Relaxed point defects in SnGeTi2Ru4 (P4/mmm)

Each is one defect in a periodic cell, named by the atoms that it adds and removes. Nearby atoms may have rearranged, and its site needn't be the most stable one. Unless it was free, the lattice is the bulk crystal's, which may come from another functional.

Ti in place of one Ru atom (Ge18Ru71Sn18Ti37, charge +2), relaxed in r2SCAN:
144
Lattice="-4.3432 -13.0295 0 -8.6863 8.6863 -6.1623 4.3432 4.3432 -12.3245" pbc="T T T"
Ru -6.54 0.028 -16.897
Ru -6.541 4.307 -16.902
Ru -4.346 6.512 -16.897
Ru -4.341 10.84 -16.899
Ge -6.499 -2.184 -15.412
Ti -8.683 -0.132 -15.371
Ti -4.341 -0.01 -15.41
Ge -6.412 2.167 -15.372
Ti -4.341 4.349 -15.411
Ge -6.501 6.524 -15.412
Ge -2.171 6.514 -15.41
Ti -4.342 8.675 -15.408
Ru -8.687 2.172 -14.057
Ru -2.18 -4.337 -13.926
Ru -8.688 -2.179 -13.915
Ru -4.346 -2.171 -13.92
Ru -6.512 -0.009 -13.907
Ru -2.173 0.001 -13.918
Ru -4.339 2.17 -13.914
Ru -0.001 2.172 -13.922
Ru -2.173 4.342 -13.92
Ru -6.514 4.353 -13.911
Ru -4.348 6.512 -13.92
Ru -0.008 6.515 -13.922
Ru -6.515 8.686 -13.916
Ru -2.175 8.687 -13.917
Ti -2.208 -6.512 -12.364
Sn -4.346 -4.338 -12.326
Sn -0.002 -4.342 -12.339
Ti -6.515 -2.174 -12.32
Ti -2.177 -2.171 -12.328
Sn -8.687 0.02 -12.328
Sn -4.338 -0.001 -12.324
Sn 0.001 0.007 -12.333
Ti -6.521 2.17 -12.322
Ti -2.168 2.172 -12.324
Ti 2.17 2.172 -12.33
Sn -8.687 4.325 -12.327
Sn -4.34 4.343 -12.325
Sn 0 4.339 -12.325
Ti -6.514 6.515 -12.318
Ti -2.177 6.512 -12.33
Sn -4.344 8.679 -12.321
Ru -4.364 -6.514 -10.742
Ru -2.149 -4.376 -10.737
Ru -6.515 -4.344 -10.734
Ru -8.683 -2.168 -10.739
Ru -4.343 -2.171 -10.733
Ru 0.001 -2.154 -10.738
Ru -6.515 0.003 -10.739
Ru -2.168 -0.002 -10.735
Ru 2.171 -0.002 -10.738
Ru -8.683 2.174 -10.729
Ru -4.343 2.171 -10.738
Ru 0.004 2.173 -10.732
Ru -6.515 4.339 -10.74
Ru -2.17 4.34 -10.733
Ru 2.197 4.37 -10.734
Ru -4.343 6.512 -10.733
Ru -6.515 8.686 -10.735
Ti -0.007 -6.514 -10.581
Ge -10.858 -2.17 -9.253
Ge -2.277 -6.51 -9.207
Ti -8.686 -4.345 -9.247
Ti -4.347 -4.333 -9.248
Ti 0 -4.204 -9.206
Ge -6.515 -2.17 -9.246
Ge -2.188 -2.16 -9.246
Ti -8.684 -0.001 -9.248
Ti -4.343 0.007 -9.245
Ti -0.001 0.01 -9.244
Ge -6.512 2.172 -9.243
Ge -2.174 2.172 -9.244
Ge 2.158 2.161 -9.248
Ti -8.686 4.346 -9.247
Ti -4.344 4.341 -9.246
Ti -0.002 4.336 -9.248
Ge -6.516 6.511 -9.248
Ge -2.181 6.515 -9.242
Ru -4.351 -6.514 -7.753
Ru -10.853 -4.347 -7.762
Ru -6.514 -4.343 -7.756
Ru -8.687 -2.175 -7.76
Ru -4.344 -2.171 -7.759
Ru -10.854 0.005 -7.765
Ru -6.514 0.001 -7.757
Ru -2.169 0.002 -7.755
Ru -8.691 2.169 -7.76
Ru -4.345 2.172 -7.759
Ru 0 2.174 -7.759
Ru -6.515 4.346 -7.759
Ru -2.171 4.347 -7.756
Ru -8.69 6.518 -7.753
Ru -4.349 6.513 -7.757
Ru -2.171 -8.693 -7.746
Ru -2.172 -4.334 -7.746
Ru -0.005 -2.165 -7.748
Ti -2.172 -10.858 -6.158
Sn -4.347 -8.686 -6.162
Ti -6.522 -6.516 -6.162
Ti -2.167 -6.514 -6.158
Sn -8.687 -4.348 -6.164
Sn -4.347 -4.341 -6.163
Ti -10.824 -2.174 -6.2
Ti -6.511 -2.171 -6.167
Ti -2.174 -2.167 -6.155
Sn -8.686 0.003 -6.166
Sn -4.343 0.001 -6.165
Sn 0 0.01 -6.159
Ti -6.514 2.17 -6.168
Ti -2.174 2.175 -6.165
Sn -8.687 4.336 -6.171
Sn -4.345 4.343 -6.165
Ti -6.514 6.512 -6.168
Ru -6.517 -8.686 -4.573
Ru -2.171 -8.683 -4.576
Ru -8.686 -6.514 -4.571
Ru -4.339 -6.512 -4.575
Ru -6.517 -4.344 -4.573
Ru -2.171 -4.346 -4.576
Ru -8.664 -2.171 -4.578
Ru -4.341 -2.171 -4.573
Ru 0.002 -2.173 -4.575
Ru -6.517 0 -4.575
Ru -2.172 -0.001 -4.574
Ru -4.342 2.173 -4.575
Ru 0.002 2.175 -4.57
Ru -6.518 4.34 -4.576
Ti -4.345 -8.686 -3.085
Ge -6.514 -6.512 -3.086
Ge -2.175 -6.512 -3.084
Ti -4.344 -4.343 -3.086
Ge -6.507 -2.172 -3.082
Ge -2.171 -2.173 -3.086
Ti -4.347 0.001 -3.087
Ti -0.001 0.001 -3.084
Ge -2.174 2.172 -3.092
Ti -4.347 4.339 -3.086
Ru -4.348 -10.858 -1.584
Ru -4.35 -6.516 -1.591
Ru -2.173 -4.342 -1.597
Ru -2.18 -0.002 -1.602
Ti -2.171 -6.515 -0.007
Sn -0.001 -0.001 -0.013

Ru in place of one Ti atom (Ge18Ru73Sn18Ti35, charge +1, atomic moments summing to 1 μB), loosely relaxed in r2SCAN:
144
Lattice="-4.3432 -13.0295 0 -8.6863 8.6863 -6.1623 4.3432 4.3432 -12.3245" pbc="T T T"
Ru -6.524 -0.003 -16.88
Ru -6.516 4.342 -16.899
Ru -4.343 6.514 -16.895
Ru -4.342 10.865 -16.878
Ge -6.497 -2.191 -15.406
Ru -8.687 -0.001 -15.406
Ti -4.337 -0.001 -15.407
Ge -6.499 2.188 -15.408
Ti -4.344 4.341 -15.407
Ge -6.515 6.514 -15.405
Ge -2.175 6.51 -15.406
Ti -4.345 8.678 -15.405
Ru -2.174 -4.343 -13.915
Ru -8.689 -2.168 -13.932
Ru -4.344 -2.173 -13.916
Ru -6.52 0 -13.931
Ru -2.173 0.001 -13.917
Ru -8.688 2.162 -13.933
Ru -4.347 2.168 -13.918
Ru -0.001 2.17 -13.915
Ru -6.516 4.344 -13.916
Ru -2.174 4.342 -13.917
Ru -4.349 6.512 -13.918
Ru -0.004 6.513 -13.915
Ru -6.514 8.686 -13.913
Ru -2.173 8.684 -13.916
Ti -2.174 -6.514 -12.325
Sn -4.344 -4.344 -12.324
Sn 0 -4.342 -12.328
Ti -6.514 -2.174 -12.323
Ti -2.169 -2.17 -12.325
Sn -8.687 -0.001 -12.325
Sn -4.341 0 -12.322
Sn -0.001 -0.001 -12.327
Ti -6.515 2.172 -12.323
Ti -2.172 2.171 -12.324
Ti 2.17 2.169 -12.327
Sn -4.344 4.342 -12.322
Sn -0.003 4.342 -12.326
Ti -6.516 6.513 -12.319
Ti -2.175 6.511 -12.324
Sn -4.344 8.683 -12.321
Ru -4.343 -6.515 -10.733
Ru 0.002 -6.52 -10.717
Ru -6.513 -4.345 -10.734
Ru -2.171 -4.343 -10.733
Ru -8.684 -2.169 -10.734
Ru -4.34 -2.172 -10.734
Ru 0.005 -2.171 -10.731
Ru -6.517 -0.004 -10.735
Ru -2.17 -0.001 -10.732
Ru 2.172 -0.003 -10.733
Ru -8.684 2.17 -10.734
Ru -4.343 2.171 -10.733
Ru 0.002 2.173 -10.731
Ru -6.516 4.337 -10.733
Ru -2.171 4.34 -10.732
Ru 2.175 4.342 -10.718
Ru -4.341 6.516 -10.731
Ru -6.516 8.687 -10.73
Ge -2.191 -6.498 -9.243
Ti -8.686 -4.345 -9.243
Ti -4.344 -4.343 -9.242
Ti 0.001 -4.336 -9.244
Ge -10.858 -2.172 -9.243
Ge -6.513 -2.174 -9.243
Ge -2.17 -2.169 -9.243
Ti -8.686 -0.001 -9.246
Ti -4.342 -0.001 -9.244
Ti -0.001 0.001 -9.242
Ge -6.514 2.171 -9.243
Ge -2.175 2.171 -9.243
Ge 2.155 2.155 -9.242
Ti -8.687 4.342 -9.243
Ti -4.344 4.341 -9.243
Ti -0.008 4.342 -9.242
Ge -6.515 6.513 -9.244
Ge -2.175 6.514 -9.243
Ru -2.164 -8.685 -7.769
Ru -4.347 -6.518 -7.753
Ru -10.86 -4.342 -7.752
Ru -6.513 -4.344 -7.755
Ru -2.168 -4.341 -7.753
Ru -8.691 -2.175 -7.758
Ru -4.343 -2.175 -7.756
Ru -0.001 -2.173 -7.754
Ru -10.858 -0.002 -7.756
Ru -6.513 -0.001 -7.759
Ru -2.169 0.002 -7.752
Ru -8.689 2.17 -7.759
Ru -4.346 2.168 -7.755
Ru -0.004 2.17 -7.752
Ru -6.515 4.346 -7.753
Ru -2.17 4.344 -7.754
Ru -8.69 6.515 -7.753
Ru -4.349 6.511 -7.753
Sn -4.345 -8.687 -6.159
Ti -6.515 -6.516 -6.162
Ti -2.173 -6.515 -6.161
Sn -8.686 -4.345 -6.166
Sn -4.344 -4.343 -6.16
Sn 0 -4.343 -6.158
Ti -10.857 -2.172 -6.166
Ti -6.514 -2.174 -6.166
Ti -2.171 -2.17 -6.159
Sn -8.685 -0.001 -6.168
Sn -4.344 -0.001 -6.162
Sn -0.002 -0.001 -6.156
Ti -6.516 2.168 -6.166
Ti -2.174 2.172 -6.159
Ti 2.17 2.17 -6.158
Sn -8.687 4.341 -6.166
Sn -4.344 4.341 -6.164
Ti -6.516 6.512 -6.164
Ru -6.518 -8.688 -4.57
Ru -2.171 -8.689 -4.572
Ru -8.684 -6.513 -4.571
Ru -4.339 -6.514 -4.571
Ru -6.518 -4.346 -4.57
Ru -2.174 -4.348 -4.571
Ru -8.684 -2.172 -4.573
Ru -4.341 -2.17 -4.569
Ru 0.002 -2.171 -4.565
Ru -6.519 -0.005 -4.572
Ru -2.174 -0.001 -4.565
Ru -4.345 2.173 -4.568
Ru 0.003 2.173 -4.566
Ru -6.519 4.338 -4.571
Ti -4.345 -8.686 -3.081
Ge -6.513 -6.515 -3.081
Ge -2.173 -6.515 -3.081
Ti -4.344 -4.344 -3.081
Ge -6.513 -2.174 -3.082
Ge -2.174 -2.174 -3.08
Ti -4.346 -0.001 -3.08
Ti -0.002 -0.001 -3.078
Ge -2.175 2.172 -3.081
Ti -4.344 4.341 -3.082
Ru -4.347 -10.863 -1.591
Ru -4.346 -6.517 -1.593
Ru -2.172 -4.339 -1.591
Ru -2.171 0.002 -1.589
Ti -2.172 -6.515 -0.006
Sn -0.002 -0.002 0

Sn in place of one Ru atom (Ge18Ru71Sn19Ti36, charge +2), relaxed in r2SCAN:
144
Lattice="-4.3432 -13.0295 0 -8.6863 8.6863 -6.1623 4.3432 4.3432 -12.3245" pbc="T T T"
Ru -6.545 0.03 -16.89
Ru -6.54 4.314 -16.893
Ru -4.343 6.513 -16.89
Ru -4.342 10.845 -16.893
Ge -6.504 -2.181 -15.403
Ti -4.329 -0.016 -15.399
Ti -4.323 4.359 -15.4
Ge -6.501 6.523 -15.404
Ge -2.172 6.516 -15.403
Ti -4.341 8.675 -15.401
Ti -0.006 8.685 -15.402
Ti -8.686 -0.125 -15.344
Ge -6.341 2.173 -15.281
Ru -8.689 2.17 -13.965
Ru -2.178 -4.335 -13.925
Ru -8.688 -2.184 -13.905
Ru -4.346 -2.173 -13.909
Ru -6.506 -0.002 -13.903
Ru -2.17 0.001 -13.91
Ru -4.296 2.17 -13.879
Ru 0.001 2.174 -13.913
Ru -6.504 4.346 -13.905
Ru -2.165 4.347 -13.909
Ru -4.344 6.513 -13.911
Ru -0.001 6.517 -13.912
Ru -6.513 8.685 -13.91
Ru -2.172 8.687 -13.909
Ti -2.201 -6.515 -12.384
Sn 0 -4.279 -12.385
Sn -4.338 -4.343 -12.315
Ti -6.511 -2.177 -12.311
Ti -2.181 -2.162 -12.321
Sn -8.686 0.007 -12.319
Sn -4.336 -0.003 -12.311
Sn 0.001 0.003 -12.325
Ti -6.51 2.171 -12.292
Ti -2.152 2.174 -12.305
Ti 2.163 2.161 -12.326
Sn -8.686 4.333 -12.32
Sn -4.335 4.347 -12.313
Sn 0.008 4.344 -12.315
Ti -6.509 6.516 -12.311
Ti -2.168 6.514 -12.32
Sn -4.342 8.677 -12.314
Ti -6.517 10.853 -12.315
Ru -4.343 -6.514 -10.72
Ru -2.144 -4.378 -10.727
Ru -6.512 -4.345 -10.727
Ru -8.684 -2.172 -10.729
Ru -4.342 -2.171 -10.726
Ru 0.004 -2.161 -10.732
Ru -6.515 -0.001 -10.729
Ru -2.166 -0.004 -10.724
Ru 2.172 -0.002 -10.732
Ru -8.682 2.171 -10.729
Ru -4.337 2.171 -10.726
Ru 0.008 2.171 -10.727
Ru -6.512 4.338 -10.732
Ru -2.167 4.342 -10.726
Ru 2.198 4.368 -10.725
Ru -4.339 6.514 -10.724
Ru -6.515 8.683 -10.732
Sn -0.006 -6.515 -10.608
Ge -10.858 -2.173 -9.256
Ti -8.685 -4.346 -9.239
Ti -4.362 -4.325 -9.236
Ti 0.004 -4.216 -9.184
Ge -6.517 -2.17 -9.238
Ge -2.184 -2.164 -9.24
Ti -8.684 -0.001 -9.241
Ti -4.344 0.004 -9.236
Ti 0 0.007 -9.239
Ge -6.511 2.169 -9.235
Ge -2.174 2.17 -9.234
Ge 2.162 2.161 -9.239
Ti -8.686 4.334 -9.246
Ti -4.343 4.34 -9.236
Ti -0.019 4.327 -9.237
Ge -6.514 6.507 -9.246
Ge -2.183 6.515 -9.238
Ge -2.35 -6.514 -9.113
Ru -10.854 -4.349 -7.763
Ru -8.693 -2.175 -7.751
Ru -10.854 0.007 -7.765
Ru -8.691 2.166 -7.753
Ru -4.348 2.17 -7.75
Ru -0.002 2.171 -7.755
Ru -6.515 4.342 -7.753
Ru -8.689 6.489 -7.775
Ru -2.18 -8.688 -7.741
Ru -4.397 -6.512 -7.72
Ru -6.523 -4.338 -7.747
Ru -2.18 -4.339 -7.741
Ru -4.348 -2.17 -7.75
Ru -0.003 -2.165 -7.742
Ru -6.518 -0.001 -7.75
Ru -2.171 0 -7.749
Ru -2.178 4.346 -7.749
Ru -4.353 6.513 -7.748
Sn -4.352 -8.689 -6.158
Sn -8.695 -4.343 -6.153
Sn -4.352 -4.335 -6.153
Ti -10.829 -2.17 -6.22
Ti -6.518 -2.169 -6.157
Ti -2.177 -2.165 -6.151
Sn -8.691 0 -6.156
Sn -4.345 0.002 -6.16
Sn -0.001 0.006 -6.158
Ti -10.848 2.181 -6.164
Ti -6.515 2.169 -6.161
Ti -2.178 2.172 -6.162
Sn -8.686 4.337 -6.164
Sn -4.348 4.34 -6.158
Ti -6.508 6.502 -6.162
Sn -8.688 8.621 -6.223
Ti -6.537 -6.513 -6.146
Ti -2.176 -6.514 -6.129
Ru -6.521 -8.687 -4.568
Ru -2.172 -8.685 -4.572
Ru -8.691 -6.514 -4.563
Ru -4.346 -6.51 -4.572
Ru -6.522 -4.34 -4.565
Ru -2.173 -4.345 -4.571
Ru -8.682 -2.17 -4.557
Ru -4.343 -2.165 -4.567
Ru 0.003 -2.174 -4.576
Ru -6.516 -0.001 -4.568
Ru -2.174 -0.002 -4.57
Ru -4.345 2.172 -4.565
Ru 0.001 2.173 -4.582
Ru -6.518 4.343 -4.567
Ti -4.346 -8.683 -3.101
Ge -6.518 -6.51 -3.08
Ge -2.174 -6.51 -3.082
Ti -4.346 -4.332 -3.082
Ge -6.505 -2.169 -3.077
Ge -2.173 -2.177 -3.085
Ti -4.347 0.002 -3.079
Ti -0.002 -0.005 -3.101
Ge -2.174 2.171 -3.095
Ru -4.347 -10.86 -1.604
Ru -4.347 -6.49 -1.611
Ru -2.171 -4.342 -1.592
Ru -2.178 -0.005 -1.601

One Ti vacancy (Ge18Ru72Sn18Ti35, charge -4), relaxed in r2SCAN:
143
Lattice="-4.3432 -13.0295 0 -8.6863 8.6863 -6.1623 4.3432 4.3432 -12.3245" pbc="T T T"
Ru -4.331 6.51 -16.901
Ru -4.35 10.865 -16.908
Ru -6.514 -0.052 -16.839
Ru -6.517 4.391 -16.837
Ge -6.515 2.171 -15.473
Ge -6.514 -2.158 -15.415
Ti -8.675 0.01 -15.413
Ti -4.354 0.01 -15.408
Ge -2.184 2.171 -15.411
Ti -4.354 4.333 -15.408
Ge -6.514 6.501 -15.415
Ge -2.171 6.515 -15.409
Ti -4.342 8.687 -15.418
Ru -2.165 -4.332 -13.909
Ru -8.688 -2.177 -13.924
Ru -4.348 -2.174 -13.913
Ru -6.515 0.007 -13.892
Ru -2.171 0.003 -13.911
Ru -8.685 2.172 -13.893
Ru -4.351 2.173 -13.89
Ru -0.01 2.168 -13.918
Ru -6.515 4.343 -13.892
Ru -2.167 4.347 -13.91
Ru -4.344 6.517 -13.916
Ru -0.005 6.515 -13.922
Ru -6.515 8.682 -13.927
Ru -2.168 8.691 -13.919
Ti -2.139 -6.515 -12.328
Sn 0.065 -4.409 -12.326
Sn -4.34 -4.345 -12.325
Ti -6.52 -2.166 -12.325
Ti -2.161 -2.186 -12.325
Sn -8.686 0 -12.324
Sn -4.342 -0.003 -12.317
Sn 0.002 -0.004 -12.326
Ti -6.516 2.174 -12.328
Ti -2.177 2.171 -12.328
Ti 2.182 2.18 -12.329
Sn -4.342 4.347 -12.318
Sn 0.005 4.345 -12.328
Ti -6.515 6.515 -12.324
Ti -2.168 6.518 -12.327
Sn -4.34 8.684 -12.331
Ti -6.513 10.856 -12.32
Ru -8.688 -2.172 -10.755
Ru -6.514 8.686 -10.757
Ru -4.342 -6.515 -10.731
Ru -0.049 -6.514 -10.677
Ru -6.51 -4.345 -10.736
Ru -2.167 -4.337 -10.739
Ru -4.347 -2.17 -10.727
Ru -0.01 -2.179 -10.739
Ru -6.513 0 -10.726
Ru -2.175 0 -10.73
Ru 2.169 -0.004 -10.734
Ru -8.685 2.177 -10.724
Ru -4.34 2.175 -10.72
Ru -0.002 2.17 -10.737
Ru -6.515 4.348 -10.721
Ru -2.168 4.343 -10.733
Ru 2.178 4.331 -10.745
Ru -4.338 6.515 -10.734
Ge -2.158 -6.517 -9.252
Ti 0 -0.011 -9.251
Ge 2.175 2.17 -9.252
Ti 0.01 4.343 -9.251
Ge -6.513 -6.51 -9.241
Ti 0.009 -4.355 -9.247
Ti -8.696 -4.331 -9.239
Ti -4.343 -4.343 -9.243
Ge -10.858 -2.17 -9.175
Ge -6.529 -2.17 -9.234
Ge -2.174 -2.176 -9.246
Ti -8.698 -0.01 -9.236
Ti -4.354 0 -9.235
Ge -6.519 2.173 -9.234
Ge -2.171 2.171 -9.243
Ti -8.688 4.343 -9.231
Ti -4.343 4.354 -9.236
Ge -6.516 6.529 -9.234
Ru -2.174 -8.687 -7.76
Ru -4.339 -6.516 -7.759
Ru -10.856 -4.391 -7.811
Ru -2.177 -4.342 -7.75
Ru -8.637 -2.173 -7.809
Ru -4.345 -2.172 -7.756
Ru -0.006 -2.172 -7.753
Ru -2.175 0 -7.753
Ru -10.859 0.052 -7.81
Ru -0.004 2.168 -7.766
Ru -6.512 4.348 -7.752
Ru -2.169 4.343 -7.756
Ru -6.519 -4.35 -7.747
Ru -6.522 0.012 -7.741
Ru -8.68 2.165 -7.74
Ru -4.342 2.174 -7.749
Ru -8.699 6.52 -7.747
Ru -4.333 6.522 -7.747
Sn -4.345 -8.684 -6.169
Ti -6.526 -6.5 -6.161
Ti -2.167 -6.52 -6.161
Sn -12.964 -4.278 -6.165
Sn -8.751 -4.277 -6.16
Sn -4.347 -4.341 -6.161
Sn -0.003 -4.341 -6.155
Ti -6.547 -2.171 -6.159
Ti -2.176 -2.175 -6.16
Sn -8.752 -0.065 -6.159
Sn -4.348 -0.002 -6.159
Sn -0.001 -0.004 -6.168
Ti -10.858 2.139 -6.162
Ti -6.526 2.164 -6.157
Ti -2.167 2.172 -6.159
Sn -8.686 4.343 -6.162
Sn -4.345 4.347 -6.161
Ti -6.515 6.547 -6.162
Ru -6.515 -8.689 -4.576
Ru -2.172 -8.693 -4.594
Ru -8.672 -6.506 -4.577
Ru -4.338 -6.512 -4.573
Ru -6.521 -4.354 -4.577
Ru -2.175 -4.348 -4.568
Ru -4.339 -2.172 -4.564
Ru 0 -2.174 -4.57
Ru -6.52 0.009 -4.574
Ru -2.176 -0.004 -4.576
Ru -4.333 2.175 -4.569
Ru 0.007 2.17 -4.596
Ru -6.512 4.343 -4.566
Ru -8.631 -2.171 -4.51
Ti -8.677 -8.677 -3.082
Ti -4.333 -8.696 -3.078
Ge -6.514 -6.515 -3.08
Ge -2.172 -6.528 -3.071
Ti -4.352 -4.353 -3.079
Ge -2.172 -2.172 -3.076
Ti -4.343 0 -3.081
Ti 0.01 0.01 -3.078
Ge -2.159 2.172 -3.076
Ru -4.398 -10.858 -1.651
Ru -4.357 -6.524 -1.585
Ru -2.174 -4.343 -1.596
Ru -2.166 -0.009 -1.588

One Ru vacancy (Ge18Ru71Sn18Ti36, charge -2), relaxed in r2SCAN:
143
Lattice="-4.3432 -13.0295 0 -8.6863 8.6863 -6.1623 4.3432 4.3432 -12.3245" pbc="T T T"
Ru -6.492 -0.014 -16.893
Ru -6.494 4.357 -16.892
Ru -4.32 6.532 -16.891
Ru -4.34 10.881 -16.902
Ti -8.688 0.094 -15.451
Ge -6.61 2.171 -15.485
Ge -6.51 -2.163 -15.412
Ti -4.342 0.002 -15.402
Ge -2.171 2.17 -15.402
Ti -4.341 4.344 -15.401
Ge -6.511 6.511 -15.413
Ge -2.162 6.521 -15.401
Ti -4.34 8.706 -15.413
Ru -2.163 -4.346 -13.907
Ru -4.344 -2.17 -13.916
Ru -8.692 -2.144 -13.942
Ru -6.519 0.008 -13.918
Ru -2.171 -0.002 -13.915
Ru -8.689 2.172 -13.907
Ru -4.361 2.172 -13.927
Ru -0.004 2.165 -13.917
Ru -6.516 4.343 -13.919
Ru -2.168 4.346 -13.914
Ru -4.341 6.52 -13.916
Ru 0.014 6.514 -13.907
Ru -6.514 8.686 -13.927
Ru -2.17 8.696 -13.918
Ti -2.145 -6.514 -12.278
Sn -4.35 -4.338 -12.323
Ti -6.524 -2.157 -12.334
Ti -2.165 -2.184 -12.322
Ti 2.165 -2.181 -12.32
Sn -8.69 0.007 -12.321
Sn -4.35 0.003 -12.327
Sn -0.002 -0.014 -12.325
Ti -6.516 2.174 -12.329
Ti -2.18 2.167 -12.331
Ti 2.179 2.181 -12.323
Sn -4.346 4.343 -12.328
Sn -0.004 4.337 -12.324
Ti -6.515 6.506 -12.339
Ti -2.165 6.519 -12.323
Sn -4.345 8.7 -12.333
Sn 0 -8.557 -12.246
Sn 0 -4.473 -12.246
Ru -4.349 -6.514 -10.732
Ru -6.525 -4.341 -10.732
Ru -2.195 -4.331 -10.731
Ru -8.691 -2.165 -10.732
Ru -4.368 -2.158 -10.732
Ru 0.002 -2.194 -10.74
Ru -6.525 0.007 -10.727
Ru -2.18 -0.009 -10.737
Ru 2.171 -0.002 -10.737
Ru -8.688 2.179 -10.71
Ru -4.344 2.173 -10.73
Ru -0.02 2.155 -10.739
Ru -6.515 4.346 -10.73
Ru -2.177 4.342 -10.734
Ru 2.149 4.325 -10.732
Ru -4.344 6.519 -10.736
Ru -6.517 8.682 -10.741
Ge -2.081 -6.516 -9.323
Ti -0.001 -4.437 -9.286
Ge -2.179 -2.18 -9.251
Ti -0.004 -0.021 -9.255
Ge 2.165 2.174 -9.254
Ti -8.7 -4.34 -9.24
Ti -4.347 -4.345 -9.242
Ge -10.866 -2.173 -9.246
Ge -6.527 -2.168 -9.241
Ti -8.7 0.003 -9.231
Ti -4.35 -0.002 -9.245
Ge -6.522 2.175 -9.238
Ge -2.174 2.165 -9.248
Ti -4.345 4.346 -9.246
Ti -0.002 4.341 -9.245
Ti -8.688 4.357 -9.231
Ge -6.519 6.523 -9.239
Ge -2.172 6.517 -9.245
Ru -2.17 -8.68 -7.759
Ru -4.332 -6.515 -7.769
Ru -6.519 -4.341 -7.752
Ru -2.173 -4.348 -7.756
Ru -4.354 -2.174 -7.753
Ru -0.005 -2.203 -7.778
Ru -2.175 -0.008 -7.759
Ru -4.347 2.171 -7.755
Ru -0.007 2.164 -7.766
Ru -6.514 4.349 -7.752
Ru -2.174 4.343 -7.757
Ru -4.345 6.514 -7.757
Ru -10.864 -4.341 -7.746
Ru -8.705 -2.173 -7.744
Ru -10.865 0 -7.742
Ru -6.517 0.003 -7.747
Ru -8.689 2.177 -7.741
Ru -8.688 6.552 -7.729
Sn -4.34 -8.684 -6.172
Ti -6.506 -6.517 -6.167
Ti -2.175 -6.514 -6.166
Sn -8.681 -4.347 -6.16
Sn -4.341 -4.347 -6.164
Sn -0.002 -4.347 -6.159
Ti -6.522 -2.172 -6.152
Ti -2.171 -2.186 -6.172
Sn -8.681 0.005 -6.157
Sn -4.342 -0.004 -6.16
Sn 0.001 -0.016 -6.176
Ti -6.512 2.177 -6.156
Ti -2.167 2.166 -6.166
Ti 2.171 2.179 -6.179
Sn -4.339 4.344 -6.161
Sn -8.684 4.357 -6.159
Ti -6.521 6.528 -6.158
Ti -10.882 -2.17 -6.117
Ru -6.506 -8.695 -4.574
Ru -2.174 -8.686 -4.569
Ru -8.657 -6.524 -4.567
Ru -4.339 -6.515 -4.567
Ru -6.508 -4.347 -4.568
Ru -2.173 -4.345 -4.564
Ru -8.676 -2.169 -4.567
Ru -4.337 -2.176 -4.566
Ru 0.003 -2.176 -4.57
Ru -6.507 0 -4.565
Ru -2.167 -0.009 -4.575
Ru -4.333 2.17 -4.567
Ru 0.005 2.166 -4.608
Ru -6.505 4.348 -4.569
Ti -8.67 -8.688 -3.075
Ti -4.341 -8.693 -3.075
Ge -6.505 -6.524 -3.075
Ge -2.174 -6.518 -3.069
Ti -4.342 -4.358 -3.072
Ge -2.167 -2.17 -3.072
Ti -4.33 0 -3.073
Ti 0.002 0.001 -3.077
Ge -2.16 2.168 -3.083
Ru -4.345 -10.861 -1.637
Ru -4.345 -6.552 -1.566
Ru -2.17 -4.34 -1.588
Ru -2.163 0.002 -1.584
